Relaxed crystal structures

Pr3AsBr3 (I4132), relaxed in r2SCAN+rVV10:
{"group": "I4_132", "cell": {"a": 11.959}, "sites": [["Pr", "24g", 0.125, 0.1151, 0.3651], ["As", "8a", 0.125, 0.125, 0.125], ["Br", "24h", 0.125, 0.3829, 0.8671]]}

Cs3As2Br9 (P-3m1), relaxed in r2SCAN+rVV10:
{"group": "P-3m1", "cell": {"a": 7.634, "c": 9.359}, "sites": [["Cs", "1a", 0, 0, 0], ["Cs", "2d", "1/3", "2/3", 0.3245], ["As", "2d", "1/3", "2/3", 0.8114], ["Br", "3e", 0.5, 0, 0], ["Br", "6i", 0.1735, 0.8265, 0.6674]]}

Cs3As2Br9 (P-3m1), relaxed in r2SCANh:
{"group": "P-3m1", "cell": {"a": 7.772, "c": 9.478}, "sites": [["Cs", "1a", 0, 0, 0], ["Cs", "2d", "1/3", "2/3", 0.3194], ["As", "2d", "1/3", "2/3", 0.8126], ["Br", "3e", 0.5, 0, 0], ["Br", "6i", 0.1776, 0.8224, 0.6703]]}

Hg19As10Br18 (P-1), relaxed in r2SCAN+rVV10:
{"group": "P-1", "cell": {"a": 11.313, "b": 11.388, "c": 12.356, "alpha": 106.09, "beta": 105.58, "gamma": 109.25}, "sites": [["Hg", "1a", 0, 0, 0], ["Hg", "2i", 0.0734, 0.4221, 0.2831], ["Hg", "2i", 0.0723, 0.7412, 0.1804], ["Hg", "2i", 0.13, 0.1365, 0.4114], ["Hg", "2i", 0.2045, 0.8031, 0.5881], ["Hg", "2i", 0.3049, 0.1904, 0.8944], ["Hg", "2i", 0.3042, 0.4946, 0.7751], ["Hg", "2i", 0.3248, 0.886, 0.0026], ["Hg", "2i", 0.3671, 0.6068, 0.1771], ["Hg", "2i", 0.4834, 0.7054, 0.5779], ["As", "2i", 0.0413, 0.7979, 0.6958], ["As", "2i", 0.1653, 0.9698, 0.9009], ["As", "2i", 0.218, 0.6481, 0.288], ["As", "2i", 0.372, 0.8327, 0.488], ["As", "2i", 0.4493, 0.415, 0.8968], ["Br", "2i", 0.0373, 0.158, 0.655], ["Br", "2i", 0.1182, 0.2996, 0.0234], ["Br", "2i", 0.1425, 0.4891, 0.5839], ["Br", "2i", 0.1667, 0.5946, 0.9318], ["Br", "2i", 0.2244, 0.0192, 0.2272], ["Br", "2i", 0.3377, 0.1757, 0.5837], ["Br", "2i", 0.3841, 0.4103, 0.331], ["Br", "2i", 0.4648, 0.7849, 0.8619], ["Br", "2i", 0.4999, 0.9132, 0.2035]]}

Hg7As4Br6 (Pa-3), no spin, relaxed in r2SCAN+rVV10:
{"group": "Pa-3", "cell": {"a": 12.417}, "sites": [["As", "8c", 0.1691, 0.1691, 0.1691], ["As", "8c", 0.2814, 0.2814, 0.2814], ["Hg", "24d", 0.474, 0.2115, 0.2853], ["Hg", "4b", 0.5, 0.5, 0.5], ["Br", "24d", 0.5407, 0.465, 0.2775]]}

Ba4AsBr5 (Immm), relaxed in r2SCAN+rVV10:
{"group": "Immm", "cell": {"a": 4.888, "b": 8.773, "c": 18.463}, "sites": [["Ba", "4g", 0, 0.2553, 0], ["Ba", "4i", 0, 0, 0.3183], ["As", "2c", 0.5, 0.5, 0], ["Br", "2b", 0, 0.5, 0.5], ["Br", "8l", 0, 0.2489, 0.1737]]}

Ba8Br15 (Pm), relaxed in r2SCAN+rVV10:
{"group": "Pm", "cell": {"a": 8.227, "b": 9.758, "c": 9.84, "beta": 89.98}, "sites": [["Ba", "1a", 0.2502, 0, 0.1351], ["Ba", "1b", 0.2447, 0.5, 0.1149], ["Ba", "1a", 0.7603, 0, 0.3685], ["Ba", "1b", 0.7484, 0.5, 0.3795], ["Ba", "2c", 0.2475, 0.2382, 0.6127], ["Ba", "2c", 0.7469, 0.2505, 0.8733], ["Br", "1b", 0.1457, 0.5, 0.4301], ["Br", "1a", 0.6411, 0, 0.0621], ["Br", "1b", 0.6401, 0.5, 0.069], ["Br", "2c", 0.3513, 0.2467, 0.928], ["Br", "2c", 0.8609, 0.2448, 0.5617], ["Br", "1a", 0.0278, 0, 0.8273], ["Br", "1b", 0.0232, 0.5, 0.8268], ["Br", "1a", 0.5329, 0, 0.6637], ["Br", "1b", 0.5307, 0.5, 0.6671], ["Br", "2c", 0.464, 0.2414, 0.3267], ["Br", "2c", 0.9684, 0.2466, 0.1732]]}

KAsBr4 (C2/c), relaxed in r2SCAN+rVV10:
{"group": "C2/c", "cell": {"a": 9.183, "b": 14.693, "c": 6.763, "beta": 122.26}, "sites": [["K", "4e", 0, 0.1131, 0.25], ["As", "4e", 0, 0.5845, 0.25], ["Br", "8f", 0.1539, 0.2994, 0.6775], ["Br", "8f", 0.2325, 0.4438, 0.2027]]}

CsAsBr4 (C2/m), relaxed in r2SCAN+rVV10:
{"group": "C2/m", "cell": {"a": 12.514, "b": 7.73, "c": 9.536, "beta": 113.84}, "sites": [["Cs", "4i", 0.0971, 0, 0.3464], ["As", "4i", 0.3287, 0, 0.8476], ["Br", "4g", 0, 0.249, 0], ["Br", "4i", 0.3964, 0, 0.6456], ["Br", "8j", 0.1811, 0.2376, 0.7313]]}

CsAsBr4 (P21/c), relaxed in r2SCAN+rVV10:
{"group": "P2_1/c", "cell": {"a": 10.069, "b": 14.303, "c": 6.814, "beta": 119.65}, "sites": [["Cs", "4e", 0.7007, 0.8769, 0.2904], ["As", "4e", 0.7902, 0.3338, 0.2403], ["Br", "4e", 0.9496, 0.0549, 0.6884], ["Br", "4e", 0.6536, 0.0383, 0.805], ["Br", "4e", 0.9836, 0.1925, 0.1711], ["Br", "4e", 0.5843, 0.1817, 0.2926]]}
